Relaxed structures: Pm-3m PdCu3(100) on Fm-3m HoAs(100)

5 cells of PdCu3(100) on 4 of HoAs(100), with [02-1] along [011]; the film is strained by −0.5% and −0.5% in the plane and +0.8% along its normal. The learned potential PET-MAD placed the film on the substrate, for up to three pairs of terminations. DFT then relaxed up to 6 Å on each side of the interface, with the rest of the substrate held and the rest of the film rigid, and the same atoms of each slab alone.

The interface (16 As, 60 Cu, 16 Ho and 20 Pd atoms), relaxed in r2SCAN+rVV10:
112
Lattice="8.1507 0 0 0 8.1507 0 0 0 38.4" pbc="T T F"
As 4.074 0.005 7.266
As 8.15 0.005 7.266
As 4.074 4.081 7.266
As 8.15 4.081 7.266
Ho 2.035 2.044 7.41
Ho 6.11 2.044 7.41
Ho 2.035 6.12 7.41
Ho 6.11 6.12 7.41
Ho -0.001 0.004 10.213
Ho 4.075 0.004 10.213
As 2.035 2.042 10.242
As 6.111 2.042 10.242
Ho -0.001 4.079 10.213
Ho 4.075 4.079 10.213
As 2.035 6.117 10.242
As 6.111 6.117 10.242
As 4.074 0.004 13.095
As 8.149 0.004 13.082
Ho 2.039 2.042 13.111
Ho 6.112 2.038 13.111
As 4.074 4.079 13.082
As 8.149 4.079 13.08
Ho 2.036 6.12 13.111
Ho 6.109 6.116 13.111
Ho 4.074 0.003 15.941
Ho 8.149 0.004 15.918
Ho -0.001 4.078 15.918
Ho 4.074 4.08 15.918
As 6.129 2.027 16.04
As 2.051 2.058 16.038
As 2.018 6.13 16.038
As 6.099 6.099 16.039
Pd 1.681 0.804 18.23
Pd 4.866 2.396 18.229
Pd 3.272 5.768 18.229
Pd 6.459 7.361 18.229
Cu 7.336 1.656 18.32
Cu 2.421 3.273 18.32
Cu 5.717 4.892 18.322
Cu 0.804 6.51 18.323
Pd 8.144 4.084 18.526
Cu 4.069 0.007 18.69
Cu 8.145 0.008 20.093
Cu 4.069 4.082 20.093
Cu 5.768 0.831 20.192
Cu 3.245 1.706 20.192
Cu 0.816 2.38 20.17
Cu 6.442 3.259 20.17
Cu 1.697 4.905 20.171
Cu 7.322 5.786 20.171
Cu 4.893 6.46 20.192
Cu 2.371 7.334 20.192
Cu 4.069 0.007 21.969
Pd 1.623 0.816 22.007
Cu 7.335 1.641 22.016
Pd 4.878 2.453 22.008
Cu 2.436 3.273 22.016
Pd 8.144 4.083 21.958
Cu 5.703 4.892 22.016
Pd 3.26 5.712 22.008
Cu 0.803 6.525 22.016
Pd 6.515 7.349 22.008
Cu 8.145 0.007 23.837
Cu 5.699 0.822 23.837
Cu 3.254 1.637 23.837
Cu 0.809 2.452 23.837
Cu 6.514 3.268 23.837
Cu 4.069 4.082 23.837
Cu 1.624 4.898 23.837
Cu 7.329 5.713 23.837
Cu 4.884 6.528 23.837
Cu 2.439 7.343 23.837
Cu 4.069 0.007 25.685
Pd 1.624 0.822 25.685
Cu 7.329 1.637 25.685
Pd 4.884 2.452 25.685
Cu 2.439 3.268 25.685
Pd 8.145 4.082 25.685
Cu 5.699 4.898 25.685
Pd 3.254 5.713 25.685
Cu 0.809 6.528 25.685
Pd 6.514 7.343 25.685
Cu 8.143 0.005 27.502
Cu 5.692 0.819 27.502
Cu 3.252 1.635 27.502
Cu 0.802 2.449 27.502
Cu 6.513 3.266 27.502
Cu 4.062 4.079 27.502
Cu 1.622 4.896 27.502
Cu 7.323 5.709 27.502
Cu 4.883 6.526 27.502
Cu 2.432 7.34 27.502
Cu 4.067 0.005 29.334
Pd 1.622 0.82 29.343
Cu 7.327 1.635 29.334
Pd 4.882 2.45 29.343
Cu 2.437 3.265 29.334
Pd 8.142 4.08 29.343
Cu 5.697 4.896 29.334
Pd 3.252 5.711 29.343
Cu 0.807 6.526 29.334
Pd 6.512 7.341 29.343
Cu 8.143 0.004 31.124
Cu 5.698 0.82 31.124
Cu 3.253 1.634 31.124
Cu 0.807 2.45 31.124
Cu 6.513 3.264 31.124
Cu 4.068 4.08 31.124
Cu 1.623 4.894 31.124
Cu 7.328 5.71 31.124
Cu 4.883 6.524 31.124
Cu 2.438 7.34 31.124

The strained slab of Pm-3m PdCu3(100) alone (60 Cu and 20 Pd atoms), relaxed in r2SCAN+rVV10:
80
Lattice="8.1507 0 0 0 8.1507 0 0 0 25.92" pbc="T T F"
Pd 1.621 0.825 6.562
Pd 4.882 2.455 6.562
Pd 8.143 4.085 6.563
Pd 3.252 5.715 6.562
Pd 6.512 7.346 6.562
Cu 4.066 0.01 6.694
Cu 7.327 1.64 6.696
Cu 2.437 3.27 6.696
Cu 5.697 4.9 6.695
Cu 0.806 6.53 6.695
Cu 8.142 0.01 8.4
Cu 5.696 0.825 8.4
Cu 3.252 1.64 8.4
Cu 0.807 2.455 8.4
Cu 6.512 3.27 8.4
Cu 4.067 4.085 8.4
Cu 1.622 4.901 8.4
Cu 7.327 5.715 8.399
Cu 4.882 6.531 8.399
Cu 2.437 7.346 8.399
Cu 4.067 0.01 10.242
Pd 1.622 0.825 10.248
Cu 7.327 1.64 10.242
Pd 4.882 2.455 10.248
Cu 2.437 3.271 10.242
Pd 8.142 4.086 10.248
Cu 5.697 4.901 10.242
Pd 3.252 5.716 10.248
Cu 0.807 6.531 10.241
Pd 6.512 7.346 10.248
Cu 8.142 0.011 12.072
Cu 5.697 0.826 12.072
Cu 3.252 1.641 12.072
Cu 0.807 2.456 12.072
Cu 6.512 3.271 12.072
Cu 4.067 4.086 12.072
Cu 1.622 4.901 12.072
Cu 7.327 5.716 12.072
Cu 4.882 6.531 12.072
Cu 2.437 7.346 12.072
Cu 4.067 0.011 13.92
Pd 1.622 0.826 13.92
Cu 7.327 1.641 13.92
Pd 4.882 2.456 13.92
Cu 2.437 3.271 13.92
Pd 8.142 4.086 13.92
Cu 5.697 4.901 13.92
Pd 3.252 5.716 13.92
Cu 0.807 6.531 13.92
Pd 6.512 7.346 13.92
Cu 8.141 0.009 15.737
Cu 5.69 0.822 15.738
Cu 3.25 1.639 15.737
Cu 0.8 2.452 15.738
Cu 6.511 3.269 15.737
Cu 4.06 4.082 15.738
Cu 1.62 4.899 15.737
Cu 7.321 5.713 15.738
Cu 4.88 6.529 15.737
Cu 2.43 7.343 15.738
Cu 4.065 0.008 17.569
Pd 1.62 0.824 17.578
Cu 7.325 1.639 17.569
Pd 4.88 2.454 17.578
Cu 2.435 3.269 17.569
Pd 8.14 4.084 17.578
Cu 5.695 4.899 17.569
Pd 3.25 5.714 17.578
Cu 0.804 6.529 17.569
Pd 6.51 7.344 17.578
Cu 8.141 0.007 19.359
Cu 5.696 0.823 19.359
Cu 3.251 1.637 19.359
Cu 0.805 2.453 19.359
Cu 6.511 3.267 19.359
Cu 4.066 4.083 19.359
Cu 1.621 4.897 19.359
Cu 7.326 5.714 19.359
Cu 4.881 6.527 19.359
Cu 2.435 7.344 19.359

The interface (16 As, 60 Cu, 16 Ho and 20 Pd atoms), relaxed in r2SCAN+rVV10:
112
Lattice="8.1507 0 0 0 8.1507 0 0 0 38.4" pbc="T T F"
As 4.074 0.005 7.251
As 8.15 0.005 7.251
As 4.074 4.081 7.251
As 8.15 4.081 7.251
Ho 2.035 2.044 7.395
Ho 6.11 2.044 7.395
Ho 2.035 6.12 7.395
Ho 6.11 6.12 7.395
Ho -0.001 0.004 10.197
Ho 4.075 0.004 10.197
As 2.035 2.042 10.226
As 6.111 2.042 10.226
Ho -0.001 4.079 10.197
Ho 4.075 4.079 10.197
As 2.035 6.117 10.226
As 6.111 6.117 10.226
As 0.002 0 13.081
As 4.077 0 13.076
Ho 2.038 2.038 13.091
Ho 6.115 2.036 13.091
As 0.002 4.076 13.076
As 4.077 4.076 13.063
Ho 2.04 6.115 13.091
Ho 6.117 6.113 13.091
Ho 0.005 4.073 15.898
Ho 4.082 4.071 15.858
Ho 0.006 8.147 15.891
Ho 4.081 8.148 15.898
As 2.052 2.033 16.048
As 6.121 2.044 16.047
As 2.043 6.1 16.048
As 6.109 6.111 16.047
Cu 1.732 0.811 18.208
Cu 7.341 1.711 18.209
Cu 4.892 2.392 18.208
Cu 2.413 3.261 18.209
Cu 5.763 4.871 18.207
Cu 3.281 5.742 18.209
Cu 0.832 6.423 18.209
Cu 6.443 7.32 18.21
Cu 0.013 4.066 18.547
Cu 4.088 8.141 18.547
Cu 0.013 8.141 19.946
Pd 4.088 4.066 20.005
Pd 5.776 0.816 20.131
Pd 0.839 2.377 20.131
Pd 7.338 5.753 20.131
Pd 2.4 7.316 20.131
Cu 3.286 1.646 20.15
Cu 6.508 3.264 20.151
Cu 1.668 4.868 20.151
Cu 4.891 6.486 20.151
Cu 4.9 2.449 21.945
Cu 2.472 3.254 21.945
Cu 0.013 4.065 21.941
Cu 5.705 4.877 21.945
Cu 3.277 5.682 21.945
Cu 4.089 8.141 21.941
Cu 1.637 0.794 21.966
Cu 7.359 1.614 21.966
Cu 0.818 6.516 21.966
Cu 6.54 7.336 21.966
Pd 5.719 0.805 23.783
Cu 3.274 1.62 23.783
Pd 0.828 2.435 23.783
Cu 6.534 3.25 23.783
Pd 4.089 4.065 23.783
Cu 1.643 4.88 23.783
Pd 7.349 5.696 23.783
Cu 4.904 6.511 23.783
Pd 2.458 7.326 23.783
Cu 0.013 8.141 23.783
Cu 1.643 0.805 25.631
Cu 7.349 1.62 25.631
Cu 4.904 2.435 25.631
Cu 2.458 3.25 25.631
Cu 0.013 4.065 25.631
Cu 5.719 4.88 25.631
Cu 3.274 5.696 25.631
Cu 0.828 6.511 25.631
Cu 6.534 7.326 25.631
Cu 4.089 8.141 25.631
Pd 5.72 0.804 27.45
Cu 3.273 1.619 27.444
Pd 0.829 2.434 27.45
Cu 6.534 3.25 27.444
Pd 4.09 4.064 27.45
Cu 1.643 4.88 27.444
Pd 7.35 5.694 27.45
Cu 4.903 6.51 27.444
Pd 2.459 7.325 27.45
Cu 0.013 8.14 27.444
Cu 1.647 0.806 29.284
Cu 7.35 1.619 29.284
Cu 4.907 2.436 29.284
Cu 2.459 3.249 29.284
Cu 0.017 4.066 29.284
Cu 5.719 4.879 29.284
Cu 3.277 5.696 29.284
Cu 0.829 6.509 29.284
Cu 6.537 7.326 29.284
Cu 4.089 8.139 29.284
Cu 3.276 1.618 30.978
Cu 6.536 3.248 30.978
Cu 1.646 4.879 30.978
Cu 4.906 6.509 30.978
Cu 0.015 8.139 30.978
Pd 5.72 0.803 31.139
Pd 0.829 2.433 31.139
Pd 4.089 4.063 31.139
Pd 7.35 5.694 31.139
Pd 2.459 7.324 31.139

The strained slab of Pm-3m PdCu3(100) alone (60 Cu and 20 Pd atoms), relaxed in r2SCAN+rVV10:
80
Lattice="8.1507 0 0 0 8.1507 0 0 0 25.92" pbc="T T F"
Cu 1.646 0.801 6.562
Cu 7.351 1.616 6.562
Cu 4.906 2.431 6.562
Cu 2.461 3.246 6.562
Cu 0.016 4.061 6.562
Cu 5.721 4.876 6.562
Cu 3.276 5.691 6.562
Cu 0.831 6.506 6.562
Cu 6.536 7.321 6.562
Cu 4.091 8.136 6.562
Pd 5.721 0.801 8.344
Pd 0.831 2.432 8.344
Pd 4.091 4.062 8.344
Pd 7.351 5.692 8.344
Pd 2.461 7.322 8.344
Cu 3.276 1.617 8.351
Cu 6.536 3.247 8.351
Cu 1.646 4.877 8.351
Cu 4.906 6.507 8.351
Cu 0.016 8.137 8.351
Cu 1.645 0.802 10.184
Cu 7.351 1.618 10.184
Cu 4.905 2.432 10.184
Cu 2.461 3.248 10.184
Cu 0.015 4.062 10.184
Cu 5.721 4.878 10.184
Cu 3.275 5.693 10.184
Cu 0.831 6.508 10.184
Cu 6.536 7.323 10.184
Cu 4.091 8.138 10.184
Pd 5.723 0.803 12.002
Cu 3.278 1.618 12.002
Pd 0.832 2.433 12.002
Cu 6.538 3.248 12.002
Pd 4.093 4.063 12.002
Cu 1.647 4.878 12.002
Pd 7.353 5.694 12.002
Cu 4.908 6.509 12.002
Pd 2.462 7.324 12.002
Cu 0.017 8.139 12.002
Cu 1.647 0.803 13.849
Cu 7.353 1.618 13.849
Cu 4.908 2.433 13.849
Cu 2.462 3.248 13.849
Cu 0.017 4.063 13.849
Cu 5.723 4.878 13.849
Cu 3.278 5.694 13.849
Cu 0.832 6.509 13.849
Cu 6.538 7.324 13.849
Cu 4.093 8.139 13.849
Pd 5.724 0.802 15.668
Cu 3.277 1.618 15.663
Pd 0.833 2.432 15.668
Cu 6.537 3.248 15.663
Pd 4.094 4.062 15.668
Cu 1.647 4.878 15.663
Pd 7.354 5.692 15.668
Cu 4.907 6.508 15.663
Pd 2.463 7.323 15.668
Cu 0.017 8.138 15.663
Cu 1.651 0.804 17.503
Cu 7.354 1.617 17.502
Cu 4.911 2.434 17.503
Cu 2.463 3.247 17.502
Cu 0.021 4.064 17.503
Cu 5.723 4.877 17.502
Cu 3.281 5.694 17.503
Cu 0.833 6.507 17.502
Cu 6.542 7.324 17.503
Cu 4.093 8.137 17.502
Cu 3.28 1.616 19.196
Cu 6.54 3.247 19.196
Cu 1.65 4.877 19.196
Cu 4.91 6.507 19.196
Cu 0.019 8.137 19.196
Pd 5.724 0.801 19.358
Pd 0.833 2.431 19.358
Pd 4.093 4.061 19.358
Pd 7.354 5.692 19.358
Pd 2.463 7.322 19.358
